Relaxed point defects in Ni2Si3 (Pnma)

Each is one defect in a periodic cell, named by the atoms that it adds and removes. Nearby atoms may have rearranged, and its site needn't be the most stable one. Unless it was free, the lattice is the bulk crystal's, which may come from another functional.

One Ni vacancy (Ni31Si48), relaxed in r2SCAN:
79
Lattice="0 5.7658 -5.7808 0 0 -11.5616 -15.5002 0 -23.1233" pbc="T T T"
Ni -15.488 2.142 -35.786
Si -13.811 5.035 -34.18
Ni -15.461 0.727 -33.589
Ni -15.484 3.556 -33.608
Si -11.949 5.066 -32.719
Si -14.459 3.586 -31.555
Si -14.416 0.732 -31.507
Ni -12.885 2.216 -30.625
Ni -12.936 4.998 -30.629
Si -11.255 3.648 -29.795
Si -13.787 5.049 -28.462
Si -13.771 2.161 -28.425
Ni -15.497 3.594 -27.814
Ni -10.34 3.685 -27.678
Si -11.917 2.111 -26.948
Si -12.132 4.698 -26.841
Si -14.429 0.726 -25.765
Si -14.48 3.594 -25.737
Si -9.402 0.63 -25.54
Si -9.441 3.597 -25.55
Ni -7.769 2.123 -24.912
Ni -7.709 4.994 -24.92
Ni -12.903 2.184 -24.82
Ni -12.946 4.994 -24.785
Ni -5.177 5.089 -24.356
Si -11.301 0.684 -24.179
Si -11.259 3.597 -24.018
Si -6.627 3.554 -23.414
Si -8.817 2.182 -22.855
Si -8.717 5.087 -22.868
Si -13.718 2.135 -22.622
Si -4.147 5.049 -22.282
Si -10.281 0.319 -21.952
Ni -10.292 3.717 -21.944
Ni -7.721 3.582 -21.397
Ni -7.882 0.688 -21.338
Si -11.82 2.183 -21.145
Si -5.999 5.082 -20.827
Si -6.082 2.106 -20.745
Si -9.453 3.732 -19.757
Si -9.34 0.747 -19.515
Si -3.545 3.621 -19.353
Ni -7.632 5.039 -19.31
Ni -7.762 2.309 -19.152
Ni -5.15 5.057 -18.57
Ni -5.205 2.266 -18.539
Si -11.343 0.712 -18.283
Si -6.701 0.801 -17.677
Si -6.792 3.746 -17.6
Si -8.821 2.3 -17.068
Si -4.177 5.068 -16.468
Si -4.202 2.195 -16.448
Ni -10.304 0.685 -16.186
Ni -2.57 0.752 -15.665
Ni -7.725 0.802 -15.619
Ni -2.578 3.615 -15.64
Ni -7.72 3.624 -15.532
Si -6.046 5.069 -15.005
Si -6.031 2.208 -14.94
Si -1.065 2.165 -14.716
Si -1.049 5.051 -14.728
Si -3.53 0.705 -13.562
Si -3.624 3.557 -13.545
Ni -5.208 2.021 -12.74
Ni -0.021 5.051 -12.656
Si -1.706 0.711 -12.051
Si -1.732 3.584 -12.078
Si -6.856 0.594 -11.843
Si -4.219 2.108 -10.657
Ni -2.559 0.725 -9.864
Ni -2.58 3.557 -9.893
Si -1.067 5.033 -8.984
Si -1.057 2.149 -8.932
Si -3.588 0.783 -7.771
Ni -0.002 2.167 -6.883
Ni -0.003 5.039 -6.907
Si -1.734 0.732 -6.285
Si -1.728 3.611 -6.27
Ni 0 0.743 -4.696

One Si vacancy (Ni32Si47), relaxed in r2SCAN:
79
Lattice="0 5.7658 -5.7808 0 0 -11.5616 -15.5002 0 -23.1233" pbc="T T T"
Si -13.808 2.056 -34.168
Si -13.811 5.046 -34.191
Ni -15.481 3.536 -33.595
Si -11.944 5.034 -32.706
Si -14.424 3.473 -31.539
Ni -12.941 5.036 -30.599
Ni -12.883 2.167 -30.531
Si -11.319 3.609 -29.8
Si -8.796 5.053 -28.644
Si -13.811 2.161 -28.41
Si -13.808 5.151 -28.388
Ni -15.481 3.672 -27.814
Ni -10.336 3.658 -27.694
Si -11.944 2.174 -26.925
Si -11.976 5.099 -26.867
Si -14.424 3.734 -25.758
Si -14.467 0.721 -25.747
Si -9.471 0.721 -25.517
Si -9.472 3.596 -25.512
Ni -7.749 2.16 -24.921
Ni -7.758 5.045 -24.908
Ni -12.941 2.172 -24.818
Ni -12.883 5.04 -24.75
Ni -5.18 5.04 -24.305
Si -11.335 0.721 -24.036
Si -11.319 3.598 -24.019
Si -6.702 3.605 -23.385
Si -8.796 2.154 -22.863
Si -8.828 5.032 -22.845
Si -4.141 5 -22.213
Ni -10.31 0.721 -21.939
Ni -10.336 3.55 -21.913
Ni -7.733 0.721 -21.331
Ni -7.747 3.594 -21.327
Si -11.976 2.108 -21.087
Si -6.023 2.162 -20.713
Si -6.019 5.035 -20.741
Si -9.458 0.721 -19.743
Si -9.472 3.611 -19.731
Si -3.54 3.576 -19.326
Ni -7.758 2.162 -19.128
Ni -7.749 5.048 -19.141
Ni -5.175 5.011 -18.551
Ni -5.18 2.168 -18.524
Si -11.301 0.721 -18.254
Si -6.695 0.721 -17.601
Si -6.702 3.602 -17.604
Si -8.828 2.176 -17.064
Si -4.141 2.207 -16.432
Si -4.204 5.051 -16.448
Ni -10.319 0.721 -16.137
Ni -2.565 0.721 -15.669
Ni -2.54 3.707 -15.635
Ni -7.737 0.721 -15.548
Ni -7.747 3.613 -15.546
Si -6.019 2.173 -14.96
Si -6.023 5.046 -14.932
Si -1.041 2.215 -14.761
Si -0.935 5.167 -14.721
Si -3.599 0.721 -13.599
Si -3.54 3.631 -13.545
Ni -5.175 2.196 -12.77
Ni -0.001 2.218 -12.726
Ni -0.007 5.074 -12.645
Si -1.717 0.721 -12.179
Si -1.689 3.647 -12.067
Si -6.664 0.721 -11.837
Si -4.204 2.156 -10.667
Ni -0.115 0.721 -10.633
Ni -2.596 0.721 -9.902
Ni -2.54 3.5 -9.854
Si -1.041 4.992 -8.98
Si -0.935 2.04 -8.94
Si -3.579 0.721 -7.792
Ni -0.007 2.133 -6.864
Ni -0.001 4.989 -6.945
Si -1.72 0.721 -6.312
Si -1.689 3.56 -6.286
Ni -0.015 0.721 -4.683
